Relaxed surfaces of Ni2B (Fm-3m)

Miller indices refer to the conventional cell with roughly a = 4.8 Å. A slab's termination, or an adsorbate's site, needn't be the most stable one. Unless it was free, the lattice is the bulk crystal's, which may come from another functional.

A (111) slab (6 B and 12 Ni atoms), relaxed in r2SCAN:
18
Lattice="3.4056 0 0 -1.7028 2.9493 0 0 0 29.2735" pbc="T T F"
Ni 1.703 0.983 7.033
B 0 0 7.701
Ni 0 1.966 8.371
Ni 0 0 9.784
B 0 1.966 10.456
Ni 1.703 0.983 11.153
Ni 0 1.966 12.542
B 1.703 0.983 13.24
Ni 0 0 13.942
Ni 1.703 0.983 15.331
B 0 0 16.034
Ni 0 1.966 16.732
Ni 0 0 18.121
B 0 1.966 18.818
Ni 1.703 0.983 19.49
Ni 0 1.966 20.902
B 1.703 0.983 21.572
Ni 0 0 22.241

A (110) slab (9 B and 18 Ni atoms), relaxed in r2SCAN:
27
Lattice="3.4056 0 0 0 4.8162 0 0 0 27.6023" pbc="T T F"
Ni 1.703 1.19 7.025
Ni 1.703 3.627 7.025
B 0 0 7.095
Ni 0 1.216 8.705
B 1.703 2.408 8.679
Ni 0 3.6 8.705
B 0 0 10.39
Ni 1.703 1.202 10.395
Ni 1.703 3.614 10.395
Ni 0 1.203 12.093
B 1.703 2.408 12.096
Ni 0 3.614 12.093
B 0 0 13.801
Ni 1.703 1.204 13.801
Ni 1.703 3.612 13.801
Ni 0 1.203 15.509
B 1.703 2.408 15.506
Ni 0 3.614 15.509
B 0 0 17.212
Ni 1.703 1.202 17.208
Ni 1.703 3.614 17.208
Ni 0 1.216 18.897
B 1.703 2.408 18.923
Ni 0 3.6 18.897
B 0 0 20.507
Ni 1.703 1.19 20.578
Ni 1.703 3.627 20.578

A (331) slab (10 B and 20 Ni atoms), relaxed in r2SCAN:
30
Lattice="3.4056 0 0 1.7028 7.4223 0 0 0 24.4767" pbc="T T F"
Ni 1.703 1.213 7.105
B 3.406 0.076 7.396
Ni 3.406 6.295 7.569
Ni 3.406 3.867 8.077
B 1.703 2.716 8.436
Ni 3.406 1.584 8.723
Ni 1.703 6.609 9.213
B 3.406 5.425 9.43
Ni 1.703 4.271 9.734
Ni 1.703 1.926 10.369
B 3.406 0.747 10.6
Ni 3.406 7 10.849
Ni 3.406 4.677 11.405
B 1.703 3.521 11.69
Ni 3.406 2.346 11.975
Ni 1.703 7.42 12.501
B 3.406 6.246 12.787
Ni 1.703 5.09 13.071
Ni 1.703 2.766 13.628
B 3.406 1.597 13.877
Ni 1.703 0.418 14.108
Ni 3.406 5.495 14.743
B 1.703 4.341 15.047
Ni 3.406 3.158 15.264
Ni 3.406 0.759 15.754
B 3.406 7.05 16.041
Ni 1.703 5.899 16.399
Ni 1.703 3.471 16.908
B 3.406 2.268 17.08
Ni 1.703 1.131 17.372

A (100) slab (12 B and 24 Ni atoms), relaxed in r2SCAN:
36
Lattice="4.8162 0 0 0 4.8162 0 0 0 28.4286" pbc="T T F"
B 0 0 7.418
Ni 1.218 1.218 8.217
Ni 3.598 1.218 8.217
Ni 1.218 3.598 8.217
Ni 3.598 3.598 8.217
B 2.408 0 9.365
B 0 2.408 9.365
Ni 1.205 1.205 10.608
Ni 3.612 1.205 10.608
Ni 1.205 3.612 10.608
Ni 3.612 3.612 10.608
B 0 0 11.8
B 2.408 2.408 11.814
Ni 1.203 1.203 13.011
Ni 3.613 1.203 13.011
Ni 1.203 3.613 13.011
Ni 3.613 3.613 13.011
B 2.408 0 14.214
B 0 2.408 14.214
Ni 1.205 1.205 15.418
Ni 3.611 1.205 15.418
Ni 1.205 3.611 15.418
Ni 3.611 3.611 15.418
B 0 0 16.614
B 2.408 2.408 16.629
Ni 1.203 1.203 17.821
Ni 3.613 1.203 17.821
Ni 1.203 3.613 17.821
Ni 3.613 3.613 17.821
B 2.408 0 19.063
B 0 2.408 19.063
Ni 1.19 1.19 20.212
Ni 3.626 1.19 20.212
Ni 1.19 3.626 20.212
Ni 3.626 3.626 20.212
B 2.408 2.408 21.011

A (111) slab (3 B and 6 Ni atoms), relaxed in RPBE:
9
Lattice="3.4637 0 0 -1.7318 2.9996 0 0 0 21.0502" pbc="T T F"
Ni 1.732 1 7.04
B 0 0 7.728
Ni 0 2 8.407
Ni 0 0 9.84
B 0 2 10.525
Ni 1.732 1 11.21
Ni 0 2 12.644
B 1.732 1 13.322
Ni 0 0 14.01

A (111) slab with C added as an adsorbate (9 B, 1 C and 18 Ni atoms), relaxed in RPBE with the first 15 atoms held:
28
Lattice="0 5.9993 0 -5.1955 2.9996 0 0 0 21.0502" pbc="T T F"
Ni -1.732 1 5.79
Ni -3.464 4 5.79
Ni 0 4 5.79
B 0 0 6.478
B -1.732 3 6.478
B -3.464 5.999 6.478
Ni -3.464 2 7.157
Ni 0 2 7.157
Ni -1.732 4.999 7.157
Ni 0 0 8.59
Ni -1.732 3 8.59
Ni -3.464 5.999 8.59
B -3.464 2 9.275
B 0 2 9.275
B -1.732 4.999 9.275
Ni -3.449 3.991 9.949
Ni -1.767 6.952 10.013
Ni -5.172 7.054 10.013
Ni -5.169 4.984 11.279
Ni -3.362 2.166 11.57
Ni -1.826 4.828 11.57
B -1.816 6.922 12.045
B -5.171 7.111 12.045
B -3.516 4.03 12.416
Ni -0.165 6.025 12.844
Ni -3.569 6.129 12.844
Ni -1.162 2.671 13.115
C -4.676 4.699 13.307

A (111) slab with C added as an adsorbate (9 B, 1 C and 18 Ni atoms), relaxed in RPBE with the first 15 atoms held:
28
Lattice="0 5.9993 0 -5.1955 2.9996 0 0 0 21.0502" pbc="T T F"
Ni -1.732 1 5.79
Ni -3.464 4 5.79
Ni 0 4 5.79
B 0 0 6.478
B -1.732 3 6.478
B -3.464 5.999 6.478
Ni -3.464 2 7.157
Ni 0 2 7.157
Ni -1.732 4.999 7.157
Ni 0 0 8.59
Ni -1.732 3 8.59
Ni -3.464 5.999 8.59
B -3.464 2 9.275
B 0 2 9.275
B -1.732 4.999 9.275
Ni -1.728 0.998 9.984
Ni -3.468 3.994 9.976
Ni -5.193 7.006 9.976
Ni -3.452 1.993 11.411
Ni -0.006 2.007 11.433
Ni -1.741 5.001 11.433
B -3.48 4.015 12.038
B -0.021 4.005 12.038
B -1.642 0.948 12.13
Ni -5.128 2.96 12.816
Ni -1.765 3.055 12.869
Ni -3.529 6.001 12.869
C -2.592 1.497 13.347

A (111) slab (9 B and 18 Ni atoms), relaxed in RPBE with the first 15 atoms held:
27
Lattice="0 5.9993 0 -5.1955 2.9996 0 0 0 21.0502" pbc="T T F"
Ni -1.732 1 5.79
Ni -3.464 4 5.79
Ni 0 4 5.79
B 0 0 6.478
B -1.732 3 6.478
B -3.464 5.999 6.478
Ni -3.464 2 7.157
Ni 0 2 7.157
Ni -1.732 4.999 7.157
Ni 0 0 8.59
Ni -1.732 3 8.59
Ni -3.464 5.999 8.59
B -3.464 2 9.275
B 0 2 9.275
B -1.732 4.999 9.275
Ni -3.46 3.997 9.959
Ni -5.193 6.999 9.958
Ni -1.731 6.997 9.958
Ni -3.458 1.998 11.393
Ni -5.19 4.996 11.387
Ni -1.727 4.995 11.393
B -1.725 0.998 12.073
B -3.458 3.996 12.073
B -5.19 6.994 12.073
Ni -5.19 2.999 12.755
Ni -1.719 2.992 12.756
Ni -3.46 5.995 12.755
